Relaxed structures from a DFT study of As on N's site next to F on N's site in GaN (P63mc)

They can include metastable forms and reference structures, such as a clean host or a free molecule. Learned potentials proposed many of the starting structures, and made any amorphous part.

A periodic cell (AsFGa78N76, charge +2), relaxed in HSE06:
156
Lattice="11.1469 -2.7582 5.178 -1.5924 -8.2745 10.356 6.3697 -5.5163 -10.356" pbc="T T T"
N 7.96 -6.44 -8.399
Ga 6.352 -7.358 -7.799
N 6.35 -7.358 -5.855
N 4.747 -4.611 -5.854
N 9.578 -7.368 -5.843
N 12.735 -7.346 -5.795
Ga 7.961 -6.502 -5.283
Ga 6.382 -9.179 -5.186
Ga 4.772 -6.438 -5.194
Ga 11.142 -6.444 -5.187
N 6.271 -3.635 -3.35
N 7.951 -6.537 -3.35
N 6.368 -9.214 -3.235
N 9.557 -9.199 -3.226
N 12.736 -9.202 -3.237
N 15.909 -9.202 -3.248
N 4.781 -6.431 -3.235
N 11.126 -6.429 -3.224
N 3.156 -3.668 -3.24
Ga 7.708 -4.741 -2.916
Ga 4.774 -10.112 -2.584
Ga 7.964 -10.118 -2.587
Ga 11.148 -10.119 -2.594
Ga 14.327 -10.118 -2.594
Ga 6.341 -7.399 -2.597
Ga 9.543 -7.375 -2.582
Ga 12.748 -7.386 -2.59
Ga 15.9 -7.37 -2.62
Ga 4.717 -4.596 -2.599
As 8.027 -4.559 -0.708
N 6.364 -12.869 -0.619
N 4.755 -10.136 -0.638
N 7.959 -10.119 -0.63
N 11.173 -10.141 -0.646
N 14.331 -10.114 -0.644
N 3.184 -7.351 -0.643
N 6.331 -7.424 -0.648
N 9.594 -7.435 -0.639
N 12.731 -7.356 -0.643
N 4.693 -4.588 -0.648
N 11.275 -4.589 -0.614
N 3.173 -1.834 -0.632
Ga 4.763 -11.961 0.004
Ga 11.161 -11.963 -0.007
Ga 7.951 -11.946 0.007
Ga 14.335 -11.946 -0.002
Ga 9.588 -9.256 -0.004
Ga 6.34 -9.242 -0.007
Ga 12.745 -9.199 -0.005
Ga 11.143 -6.456 0.024
Ga 4.776 -6.432 -0.002
Ga 14.322 -6.437 -0.013
Ga 3.119 -3.676 -0.001
Ga 1.585 -0.918 0.002
Ga 7.962 -6.702 0.085
Ga 6.139 -3.544 0.085
N 9.555 -14.708 1.946
N 11.159 -11.954 1.946
N 14.336 -11.951 1.949
N 3.193 -9.181 1.937
N 6.367 -9.192 1.943
N 9.57 -9.199 1.95
N 12.741 -9.194 1.946
N 1.594 -6.432 1.949
N 3.176 -3.682 1.947
N 4.762 -11.952 1.959
N 7.96 -11.949 1.984
N 7.959 -6.48 2.003
N 4.78 -6.431 1.95
N 11.136 -6.43 1.961
N 6.332 -3.656 2.004
N 9.607 -3.649 2.013
Ga 6.346 -12.881 2.549
Ga 7.965 -10.08 2.549
Ga 7.964 -4.597 2.549
Ga 9.581 -12.879 2.55
Ga 12.749 -12.868 2.588
Ga 4.777 -10.102 2.565
Ga 11.159 -10.118 2.585
Ga 14.329 -10.112 2.584
Ga 6.349 -7.362 2.614
Ga 9.566 -7.367 2.615
Ga 12.726 -7.359 2.584
Ga 3.189 -7.346 2.584
Ga 1.592 -4.595 2.591
Ga 4.756 -4.604 2.613
Ga 11.178 -4.602 2.626
Ga 3.193 -1.849 2.566
Ga 6.367 -1.822 2.618
N 9.572 -12.878 4.532
N 12.737 -12.869 4.539
N 1.642 -10.113 4.533
N 4.789 -10.089 4.511
N 7.968 -10.092 4.531
N 11.148 -10.117 4.541
N 12.705 -7.363 4.531
N 3.191 -7.348 4.537
N 1.598 -4.587 4.54
N 7.957 -4.601 4.512
N 14.319 -15.627 4.563
N 6.354 -12.877 4.558
N 6.363 -7.362 4.559
N 9.549 -7.361 4.556
N 4.775 -4.604 4.555
N 11.148 -4.602 4.561
Ga 7.973 -11.943 4.856
Ga 4.709 -11.921 5.072
Ga 12.733 -14.702 5.182
Ga 11.163 -11.944 5.165
Ga 14.329 -11.944 5.165
Ga 3.209 -9.177 5.178
Ga 6.368 -9.192 5.17
Ga 9.573 -9.189 5.171
Ga 12.743 -9.193 5.173
Ga 1.617 -6.418 5.184
Ga 4.776 -6.436 5.185
Ga 7.956 -6.432 5.167
Ga 11.135 -6.44 5.178
Ga 3.191 -3.685 5.18
Ga 6.373 -3.683 5.163
Ga 9.541 -3.685 5.159
F 8.059 -11.896 7.002
N 12.72 -14.701 7.13
N 11.164 -11.938 7.124
N 3.189 -9.186 7.129
N 6.37 -9.216 7.132
N 9.575 -9.191 7.127
N 1.595 -6.434 7.133
N 4.773 -6.443 7.133
N 7.958 -6.444 7.125
N 11.153 -6.437 7.122
Ga 12.787 -12.869 7.764
Ga 1.601 -10.111 7.774
Ga 4.759 -10.112 7.774
Ga 11.171 -10.1 7.785
Ga 0.01 -7.347 7.785
Ga 3.179 -7.349 7.773
Ga 6.357 -7.333 7.77
Ga 9.57 -7.317 7.763
Ga 9.784 -12.984 7.858
Ga 7.981 -9.866 7.86
N 11.171 -10.099 9.73
N 4.733 -10.039 9.718
N 8.033 -10.016 9.743
N 6.381 -7.367 9.717
N 3.172 -7.324 9.726
N 9.572 -7.319 9.709
Ga 11.255 -11.927 10.389
Ga 6.357 -9.191 10.385
Ga 3.147 -9.145 10.352
Ga 9.628 -9.117 10.388
Ga 8.254 -11.789 10.47
N 11.164 -11.942 12.325
N 6.372 -9.198 12.323
N 9.566 -9.189 12.324
Ga 7.97 -10.087 12.984

A periodic cell (AsFGa78N76), relaxed in HSE06:
156
Lattice="11.1469 -2.7582 5.178 -1.5924 -8.2745 10.356 6.3697 -5.5163 -10.356" pbc="T T T"
N 7.959 -6.432 -8.41
Ga 6.358 -7.349 -7.79
N 9.554 -7.37 -5.872
N 12.763 -7.364 -5.823
N 6.36 -7.328 -5.844
N 4.737 -4.58 -5.831
Ga 7.968 -6.451 -5.255
Ga 11.147 -6.481 -5.272
Ga 6.391 -9.152 -5.183
Ga 4.776 -6.419 -5.187
N 7.968 -6.48 -3.319
N 11.132 -6.514 -3.344
N 6.34 -3.66 -3.302
N 6.376 -9.185 -3.228
N 9.559 -9.216 -3.234
N 12.743 -9.21 -3.234
N 15.913 -9.19 -3.239
N 4.785 -6.43 -3.229
N 3.184 -3.673 -3.221
Ga 7.971 -4.598 -2.874
Ga 4.783 -10.097 -2.584
Ga 7.962 -10.114 -2.593
Ga 11.155 -10.13 -2.598
Ga 14.335 -10.123 -2.598
Ga 9.544 -7.379 -2.624
Ga 12.724 -7.376 -2.604
Ga 15.897 -7.354 -2.6
Ga 6.381 -7.348 -2.599
Ga 4.786 -4.59 -2.598
F 11.33 -5.257 -1.136
N 9.562 -7.507 -0.661
N 6.354 -12.866 -0.606
N 11.17 -10.156 -0.644
N 4.753 -10.124 -0.632
N 7.938 -10.142 -0.637
N 14.355 -10.128 -0.645
N 3.192 -7.351 -0.632
N 6.349 -7.409 -0.642
N 12.763 -7.438 -0.64
N 4.755 -4.591 -0.641
As 8.239 -4.521 -0.609
N 3.191 -1.844 -0.609
Ga 7.948 -11.964 0.007
Ga 11.159 -11.979 -0.007
Ga 14.343 -11.953 -0.003
Ga 4.764 -11.949 0.023
Ga 9.559 -9.31 -0.008
Ga 12.771 -9.258 -0.001
Ga 6.34 -9.232 -0.002
Ga 4.791 -6.432 0.005
Ga 14.293 -6.409 0.003
Ga 3.165 -3.686 0
Ga 1.591 -0.922 -0.003
Ga 7.973 -6.671 0.088
Ga 11.137 -6.736 0.057
Ga 6.249 -3.576 0.073
N 11.154 -11.954 1.947
N 6.351 -9.199 1.947
N 9.564 -9.205 1.943
N 1.596 -6.431 1.944
N 11.146 -6.433 1.944
N 3.181 -3.692 1.944
N 9.559 -14.707 1.953
N 4.76 -11.946 1.968
N 7.96 -11.948 1.959
N 14.338 -11.944 1.951
N 3.155 -9.193 1.964
N 12.747 -9.199 1.952
N 7.961 -6.491 2.021
N 4.779 -6.439 1.958
N 6.336 -3.666 2.009
N 9.591 -3.629 2.102
Ga 3.182 -1.849 2.547
Ga 6.357 -12.869 2.569
Ga 9.562 -12.87 2.568
Ga 12.749 -12.868 2.58
Ga 4.753 -10.104 2.589
Ga 7.953 -10.098 2.567
Ga 11.155 -10.118 2.582
Ga 14.345 -10.111 2.594
Ga 3.179 -7.351 2.593
Ga 6.35 -7.372 2.622
Ga 9.56 -7.376 2.627
Ga 12.756 -7.36 2.594
Ga 1.591 -4.595 2.594
Ga 4.763 -4.606 2.613
Ga 7.974 -4.593 2.559
Ga 11.181 -4.579 2.631
Ga 6.384 -1.827 2.595
N 6.357 -12.858 4.521
N 9.571 -12.877 4.522
N 12.744 -12.867 4.533
N 4.741 -10.087 4.532
N 7.955 -10.077 4.506
N 11.149 -10.103 4.53
N 12.728 -7.359 4.536
N 3.19 -7.346 4.544
N 1.608 -4.559 4.54
N 7.961 -4.612 4.531
N 14.321 -15.61 4.588
N 6.363 -7.363 4.563
N 9.564 -7.36 4.559
N 4.778 -4.607 4.557
N 11.152 -4.613 4.574
Ga 4.734 -11.93 5.118
Ga 7.967 -11.916 5.062
Ga 11.17 -11.934 5.137
Ga 12.729 -14.694 5.198
Ga 14.323 -11.946 5.188
Ga 3.13 -9.183 5.185
Ga 6.351 -9.199 5.185
Ga 9.554 -9.194 5.182
Ga 12.745 -9.192 5.176
Ga 1.629 -6.39 5.184
Ga 4.779 -6.444 5.192
Ga 7.96 -6.44 5.175
Ga 11.148 -6.442 5.194
Ga 3.197 -3.672 5.173
Ga 6.38 -3.691 5.166
Ga 9.546 -3.681 5.159
N 7.999 -11.912 6.997
N 12.709 -14.693 7.15
N 11.143 -11.936 7.102
N 3.194 -9.192 7.135
N 6.381 -9.212 7.134
N 9.564 -9.185 7.123
N 4.783 -6.452 7.139
N 1.602 -6.428 7.137
N 7.964 -6.444 7.127
N 11.151 -6.435 7.134
Ga 9.547 -12.922 7.406
Ga 12.702 -12.858 7.807
Ga 1.62 -10.112 7.794
Ga 4.784 -10.117 7.764
Ga 7.985 -10.11 7.78
Ga 11.15 -10.094 7.775
Ga 3.186 -7.357 7.771
Ga 6.379 -7.369 7.771
Ga 0.011 -7.329 7.802
Ga 9.559 -7.347 7.765
N 4.75 -10.051 9.719
N 8.022 -9.957 9.715
N 11.205 -10 9.709
N 6.379 -7.351 9.721
N 3.172 -7.339 9.723
N 9.585 -7.282 9.711
N 12.626 -12.823 9.76
Ga 3.17 -9.164 10.359
Ga 6.387 -9.193 10.357
Ga 9.615 -9.089 10.354
Ga 11.018 -11.81 10.458
Ga 8.525 -11.679 10.552
N 6.379 -9.187 12.312
N 9.57 -9.172 12.32
N 11.201 -11.93 12.418
Ga 7.97 -10.068 13.003

A periodic cell (AsFGa78N76, charge +2), relaxed in DD-r2SCAN (18.4% exact exchange):
156
Lattice="11.0986 -2.7462 5.1569 -1.5855 -8.2385 10.3138 6.342 -5.4924 -10.3138" pbc="T T T"
N 7.926 -6.412 -8.36
Ga 6.325 -7.326 -7.763
N 6.322 -7.326 -5.828
N 9.536 -7.337 -5.815
N 12.68 -7.314 -5.768
N 4.727 -4.591 -5.826
Ga 7.927 -6.474 -5.257
Ga 6.354 -9.14 -5.161
Ga 4.751 -6.41 -5.169
Ga 11.094 -6.417 -5.161
N 7.917 -6.508 -3.332
N 6.246 -3.619 -3.333
N 6.341 -9.173 -3.218
N 9.516 -9.16 -3.21
N 12.681 -9.161 -3.22
N 15.84 -9.162 -3.231
N 4.761 -6.403 -3.218
N 11.076 -6.4 -3.207
N 3.143 -3.652 -3.224
Ga 7.68 -4.717 -2.901
Ga 4.754 -10.068 -2.57
Ga 7.93 -10.074 -2.572
Ga 11.1 -10.076 -2.58
Ga 14.265 -10.075 -2.58
Ga 6.314 -7.367 -2.583
Ga 12.692 -7.353 -2.576
Ga 9.501 -7.345 -2.568
Ga 15.831 -7.338 -2.605
Ga 4.697 -4.576 -2.584
As 7.993 -4.54 -0.704
N 6.336 -12.813 -0.612
N 4.734 -10.092 -0.632
N 7.925 -10.075 -0.623
N 11.125 -10.097 -0.64
N 14.269 -10.071 -0.638
N 6.304 -7.392 -0.642
N 9.553 -7.403 -0.633
N 3.17 -7.319 -0.638
N 12.676 -7.324 -0.637
N 4.673 -4.568 -0.643
N 11.225 -4.568 -0.609
N 3.16 -1.826 -0.626
Ga 4.743 -11.909 0.008
Ga 7.917 -11.894 0.011
Ga 11.113 -11.912 -0.003
Ga 14.273 -11.895 0.002
Ga 6.313 -9.202 -0.003
Ga 9.547 -9.216 0
Ga 12.689 -9.159 -0.001
Ga 4.755 -6.404 0.001
Ga 11.095 -6.428 0.027
Ga 14.26 -6.409 -0.009
Ga 3.106 -3.66 0.002
Ga 1.578 -0.914 0.007
Ga 7.928 -6.671 0.088
Ga 6.115 -3.53 0.088
N 9.514 -14.644 1.942
N 11.111 -11.902 1.942
N 14.274 -11.899 1.945
N 6.34 -9.152 1.939
N 9.529 -9.159 1.946
N 12.686 -9.153 1.942
N 3.178 -9.141 1.932
N 1.588 -6.404 1.944
N 4.76 -6.403 1.945
N 3.163 -3.666 1.942
N 4.742 -11.9 1.956
N 7.925 -11.897 1.98
N 7.925 -6.452 1.998
N 11.088 -6.402 1.956
N 6.305 -3.64 1.999
N 9.565 -3.633 2.01
Ga 6.319 -12.825 2.544
Ga 9.539 -12.823 2.545
Ga 7.931 -10.037 2.544
Ga 7.93 -4.577 2.545
Ga 12.694 -12.812 2.581
Ga 4.756 -10.057 2.558
Ga 11.111 -10.074 2.579
Ga 14.268 -10.068 2.577
Ga 3.175 -7.314 2.578
Ga 6.321 -7.329 2.607
Ga 9.525 -7.335 2.608
Ga 12.671 -7.327 2.577
Ga 1.586 -4.575 2.584
Ga 4.736 -4.584 2.606
Ga 11.13 -4.582 2.619
Ga 3.18 -1.841 2.559
Ga 6.34 -1.814 2.611
N 14.258 -15.559 4.549
N 6.327 -12.82 4.545
N 9.53 -12.822 4.519
N 12.682 -12.813 4.524
N 1.635 -10.069 4.517
N 11.1 -10.073 4.525
N 4.769 -10.045 4.496
N 7.934 -10.049 4.518
N 3.178 -7.316 4.522
N 6.336 -7.331 4.544
N 9.507 -7.329 4.541
N 12.65 -7.33 4.516
N 1.591 -4.567 4.525
N 4.755 -4.584 4.54
N 7.923 -4.582 4.498
N 11.1 -4.582 4.546
Ga 7.94 -11.891 4.846
Ga 4.689 -11.869 5.056
Ga 11.115 -11.892 5.148
Ga 14.267 -11.892 5.147
Ga 6.345 -3.667 5.146
Ga 9.5 -3.669 5.143
Ga 12.678 -14.638 5.165
Ga 6.34 -9.152 5.153
Ga 12.688 -9.153 5.156
Ga 3.195 -9.137 5.161
Ga 9.532 -9.149 5.154
Ga 1.61 -6.39 5.167
Ga 4.756 -6.409 5.167
Ga 7.922 -6.404 5.15
Ga 11.087 -6.412 5.161
Ga 3.178 -3.669 5.162
F 8.026 -11.844 6.974
N 12.665 -14.637 7.105
N 11.114 -11.885 7.098
N 6.344 -9.178 7.107
N 9.533 -9.153 7.101
N 3.175 -9.146 7.103
N 1.589 -6.406 7.108
N 4.753 -6.416 7.108
N 7.924 -6.417 7.1
N 11.105 -6.41 7.097
Ga 12.73 -12.812 7.736
Ga 1.594 -10.067 7.747
Ga 4.738 -10.068 7.746
Ga 3.166 -7.318 7.746
Ga 6.33 -7.303 7.742
Ga 9.529 -7.287 7.735
Ga 9.737 -12.924 7.828
Ga 11.123 -10.056 7.757
Ga 7.947 -9.83 7.83
Ga 0.01 -7.315 7.758
N 11.123 -10.055 9.693
N 4.712 -9.995 9.681
N 7.999 -9.974 9.706
N 3.158 -7.292 9.69
N 6.354 -7.336 9.681
N 9.53 -7.288 9.673
Ga 6.33 -9.151 10.345
Ga 3.133 -9.106 10.314
Ga 9.586 -9.078 10.35
Ga 11.206 -11.875 10.35
Ga 8.216 -11.739 10.432
N 11.115 -11.89 12.278
N 6.345 -9.158 12.276
N 9.524 -9.149 12.277
Ga 7.936 -10.043 12.935

A periodic cell (AsFGa78N76), relaxed in DD-r2SCAN (18.4% exact exchange):
156
Lattice="11.0986 -2.7462 5.1569 -1.5855 -8.2385 10.3138 6.342 -5.4924 -10.3138" pbc="T T T"
N 7.923 -6.407 -8.375
Ga 6.329 -7.32 -7.757
N 6.331 -7.299 -5.82
N 9.511 -7.342 -5.848
N 12.707 -7.335 -5.799
N 4.715 -4.562 -5.806
Ga 11.097 -6.456 -5.251
Ga 6.362 -9.115 -5.161
Ga 4.754 -6.394 -5.165
Ga 7.932 -6.426 -5.233
N 7.933 -6.455 -3.306
N 11.082 -6.49 -3.331
N 6.312 -3.647 -3.288
N 9.517 -9.18 -3.22
N 12.686 -9.174 -3.221
N 15.842 -9.153 -3.225
N 6.347 -9.148 -3.214
N 4.763 -6.405 -3.215
N 3.169 -3.66 -3.208
Ga 7.936 -4.58 -2.861
Ga 4.761 -10.056 -2.573
Ga 7.926 -10.073 -2.581
Ga 11.105 -10.09 -2.587
Ga 14.272 -10.082 -2.586
Ga 9.502 -7.351 -2.613
Ga 6.352 -7.319 -2.588
Ga 12.667 -7.348 -2.593
Ga 15.826 -7.325 -2.589
Ga 4.764 -4.573 -2.587
F 11.29 -5.244 -1.137
N 9.52 -7.478 -0.658
N 6.325 -12.813 -0.603
N 4.731 -10.082 -0.629
N 7.902 -10.101 -0.634
N 11.121 -10.116 -0.641
N 14.292 -10.087 -0.642
N 6.321 -7.38 -0.639
N 12.707 -7.41 -0.637
N 3.177 -7.322 -0.629
N 4.734 -4.574 -0.638
As 8.203 -4.507 -0.607
N 3.175 -1.839 -0.607
Ga 4.742 -11.9 0.023
Ga 7.912 -11.915 0.008
Ga 11.109 -11.931 -0.006
Ga 14.279 -11.904 -0.002
Ga 9.517 -9.272 -0.007
Ga 6.311 -9.195 -0.001
Ga 12.715 -9.222 0
Ga 4.769 -6.407 0.005
Ga 14.229 -6.384 0.004
Ga 3.15 -3.673 0
Ga 1.582 -0.921 -0.002
Ga 11.089 -6.707 0.054
Ga 7.939 -6.645 0.089
Ga 6.223 -3.565 0.074
N 9.517 -14.646 1.945
N 11.104 -11.905 1.939
N 14.274 -11.895 1.944
N 6.322 -9.162 1.939
N 9.521 -9.168 1.935
N 12.69 -9.162 1.944
N 1.588 -6.406 1.937
N 4.757 -6.415 1.95
N 11.097 -6.406 1.934
N 3.166 -3.679 1.936
N 4.737 -11.897 1.961
N 7.924 -11.899 1.951
N 3.139 -9.156 1.957
N 7.926 -6.466 2.013
N 6.308 -3.653 2.001
N 9.548 -3.615 2.095
Ga 3.167 -1.845 2.537
Ga 6.328 -12.816 2.559
Ga 9.519 -12.817 2.558
Ga 12.692 -12.815 2.571
Ga 4.731 -10.063 2.579
Ga 7.918 -10.057 2.558
Ga 11.105 -10.077 2.573
Ga 14.281 -10.07 2.584
Ga 3.164 -7.322 2.583
Ga 6.321 -7.343 2.613
Ga 9.519 -7.346 2.616
Ga 12.699 -7.33 2.584
Ga 1.582 -4.578 2.584
Ga 4.741 -4.589 2.602
Ga 7.939 -4.576 2.551
Ga 11.13 -4.562 2.622
Ga 6.355 -1.823 2.585
N 6.328 -12.805 4.503
N 9.528 -12.824 4.504
N 12.687 -12.814 4.515
N 11.099 -10.062 4.512
N 4.717 -10.046 4.514
N 7.918 -10.036 4.488
N 3.175 -7.318 4.526
N 6.334 -7.335 4.545
N 9.521 -7.331 4.54
N 12.671 -7.33 4.517
N 4.756 -4.59 4.538
N 7.925 -4.595 4.514
N 1.6 -4.543 4.522
N 14.258 -15.545 4.57
N 11.102 -4.596 4.556
Ga 7.931 -11.867 5.043
Ga 4.713 -11.881 5.098
Ga 11.119 -11.885 5.118
Ga 6.351 -3.678 5.146
Ga 9.503 -3.668 5.14
Ga 12.673 -14.634 5.178
Ga 14.259 -11.898 5.168
Ga 6.321 -9.162 5.165
Ga 9.511 -9.157 5.161
Ga 12.688 -9.155 5.156
Ga 3.112 -9.146 5.165
Ga 1.62 -6.366 5.164
Ga 4.757 -6.42 5.172
Ga 7.925 -6.415 5.155
Ga 11.099 -6.417 5.174
Ga 3.182 -3.66 5.153
N 7.965 -11.863 6.969
N 12.652 -14.632 7.121
N 11.092 -11.887 7.075
N 3.179 -9.156 7.106
N 6.352 -9.175 7.105
N 9.522 -9.148 7.095
N 1.594 -6.403 7.109
N 4.761 -6.428 7.11
N 7.928 -6.419 7.099
N 11.102 -6.409 7.106
Ga 9.504 -12.871 7.38
Ga 4.761 -10.076 7.733
Ga 7.949 -10.069 7.75
Ga 11.1 -10.053 7.745
Ga 3.171 -7.328 7.74
Ga 6.35 -7.341 7.74
Ga 9.517 -7.318 7.734
Ga 12.645 -12.805 7.777
Ga 1.611 -10.071 7.762
Ga 0.01 -7.3 7.771
N 12.565 -12.77 9.721
N 4.729 -10.011 9.68
N 11.154 -9.96 9.67
N 7.987 -9.916 9.676
N 3.157 -7.311 9.684
N 6.35 -7.322 9.681
N 9.542 -7.252 9.672
Ga 6.358 -9.156 10.315
Ga 3.155 -9.127 10.317
Ga 9.572 -9.051 10.313
Ga 10.96 -11.763 10.415
Ga 8.485 -11.633 10.509
N 6.349 -9.15 12.263
N 9.528 -9.135 12.27
N 11.15 -11.881 12.368
Ga 7.934 -10.026 12.951

A periodic cell (AsFGa78N76, charge +2), relaxed in r2SCAN:
156
Lattice="11.1433 -2.7573 5.1844 -1.5919 -8.2718 10.3687 6.3676 -5.5145 -10.3687" pbc="T T T"
N 7.958 -6.438 -8.407
Ga 6.35 -7.355 -7.803
N 6.348 -7.355 -5.859
N 4.746 -4.61 -5.858
N 9.575 -7.366 -5.847
N 12.731 -7.344 -5.8
Ga 7.959 -6.499 -5.284
Ga 6.381 -9.176 -5.187
Ga 4.771 -6.436 -5.195
Ga 11.139 -6.442 -5.188
N 7.95 -6.535 -3.351
N 6.27 -3.633 -3.351
N 6.366 -9.21 -3.236
N 9.555 -9.197 -3.228
N 12.732 -9.198 -3.239
N 15.904 -9.199 -3.249
N 4.78 -6.429 -3.236
N 11.122 -6.427 -3.225
N 3.156 -3.667 -3.241
Ga 7.711 -4.736 -2.91
Ga 4.773 -10.109 -2.583
Ga 7.962 -10.114 -2.585
Ga 11.145 -10.116 -2.592
Ga 14.323 -10.115 -2.592
Ga 6.339 -7.396 -2.595
Ga 9.54 -7.374 -2.581
Ga 12.744 -7.382 -2.588
Ga 15.896 -7.368 -2.618
Ga 4.717 -4.595 -2.597
As 8.024 -4.559 -0.705
N 6.361 -12.865 -0.618
N 4.753 -10.133 -0.636
N 7.957 -10.115 -0.629
N 11.17 -10.138 -0.644
N 14.327 -10.111 -0.642
N 6.329 -7.422 -0.646
N 9.592 -7.433 -0.637
N 12.728 -7.354 -0.641
N 3.183 -7.349 -0.641
N 4.691 -4.587 -0.646
N 11.271 -4.588 -0.612
N 3.172 -1.833 -0.63
Ga 4.761 -11.957 0.008
Ga 11.157 -11.96 -0.002
Ga 7.948 -11.942 0.01
Ga 14.33 -11.942 0.004
Ga 9.585 -9.254 0.001
Ga 6.338 -9.239 -0.002
Ga 12.741 -9.196 0.001
Ga 11.14 -6.455 0.028
Ga 4.774 -6.43 0.003
Ga 14.318 -6.435 -0.007
Ga 3.118 -3.675 0.004
Ga 1.584 -0.918 0.007
Ga 7.96 -6.698 0.088
Ga 6.139 -3.544 0.089
N 3.191 -9.178 1.942
N 6.365 -9.189 1.948
N 9.552 -14.703 1.952
N 11.155 -11.95 1.952
N 4.761 -11.948 1.964
N 7.957 -11.945 1.986
N 14.331 -11.947 1.954
N 9.567 -9.197 1.955
N 12.737 -9.191 1.951
N 7.957 -6.478 2.008
N 1.594 -6.43 1.954
N 4.779 -6.429 1.955
N 11.133 -6.428 1.966
N 3.175 -3.681 1.952
N 6.33 -3.655 2.009
N 9.604 -3.648 2.018
Ga 6.345 -12.877 2.557
Ga 9.577 -12.875 2.559
Ga 12.745 -12.864 2.596
Ga 4.776 -10.099 2.573
Ga 7.963 -10.079 2.558
Ga 11.156 -10.115 2.594
Ga 14.325 -10.109 2.592
Ga 6.347 -7.359 2.621
Ga 9.563 -7.365 2.623
Ga 12.722 -7.357 2.592
Ga 3.188 -7.344 2.593
Ga 1.592 -4.593 2.599
Ga 4.754 -4.602 2.621
Ga 7.962 -4.595 2.558
Ga 11.175 -4.601 2.633
Ga 3.192 -1.848 2.574
Ga 6.365 -1.821 2.625
N 9.569 -12.874 4.542
N 12.733 -12.864 4.547
N 1.642 -10.11 4.541
N 4.788 -10.086 4.519
N 7.966 -10.089 4.54
N 11.145 -10.113 4.549
N 12.701 -7.36 4.539
N 3.191 -7.345 4.545
N 1.598 -4.586 4.548
N 7.955 -4.6 4.52
N 14.315 -15.622 4.571
N 6.352 -12.873 4.565
N 6.362 -7.36 4.567
N 9.546 -7.359 4.564
N 4.774 -4.603 4.563
N 11.144 -4.6 4.569
Ga 7.971 -11.94 4.875
Ga 4.709 -11.917 5.085
Ga 12.729 -14.697 5.194
Ga 11.159 -11.94 5.176
Ga 14.325 -11.941 5.176
Ga 3.209 -9.174 5.189
Ga 6.366 -9.189 5.181
Ga 9.57 -9.187 5.182
Ga 12.739 -9.19 5.185
Ga 1.617 -6.416 5.195
Ga 4.775 -6.435 5.196
Ga 7.954 -6.43 5.178
Ga 11.132 -6.438 5.19
Ga 3.19 -3.684 5.191
Ga 6.371 -3.682 5.174
Ga 9.538 -3.684 5.171
F 8.057 -11.892 7.013
N 12.717 -14.696 7.141
N 11.16 -11.933 7.135
N 3.188 -9.183 7.14
N 6.368 -9.214 7.144
N 9.572 -9.189 7.138
N 1.595 -6.431 7.144
N 4.772 -6.441 7.145
N 7.956 -6.441 7.136
N 11.149 -6.436 7.133
Ga 12.782 -12.865 7.779
Ga 1.601 -10.108 7.789
Ga 4.758 -10.108 7.789
Ga 11.168 -10.097 7.8
Ga 0.01 -7.344 7.799
Ga 3.179 -7.347 7.788
Ga 6.356 -7.331 7.785
Ga 9.567 -7.315 7.778
Ga 9.777 -12.977 7.871
Ga 7.979 -9.868 7.873
N 11.168 -10.096 9.744
N 4.731 -10.035 9.732
N 6.38 -7.364 9.732
N 3.171 -7.322 9.739
N 9.569 -7.317 9.724
N 8.031 -10.013 9.758
Ga 11.252 -11.923 10.406
Ga 6.355 -9.187 10.401
Ga 3.145 -9.142 10.37
Ga 9.625 -9.114 10.405
Ga 8.248 -11.787 10.485
N 11.16 -11.938 12.342
N 6.37 -9.195 12.34
N 9.563 -9.185 12.341
Ga 7.968 -10.083 13.003
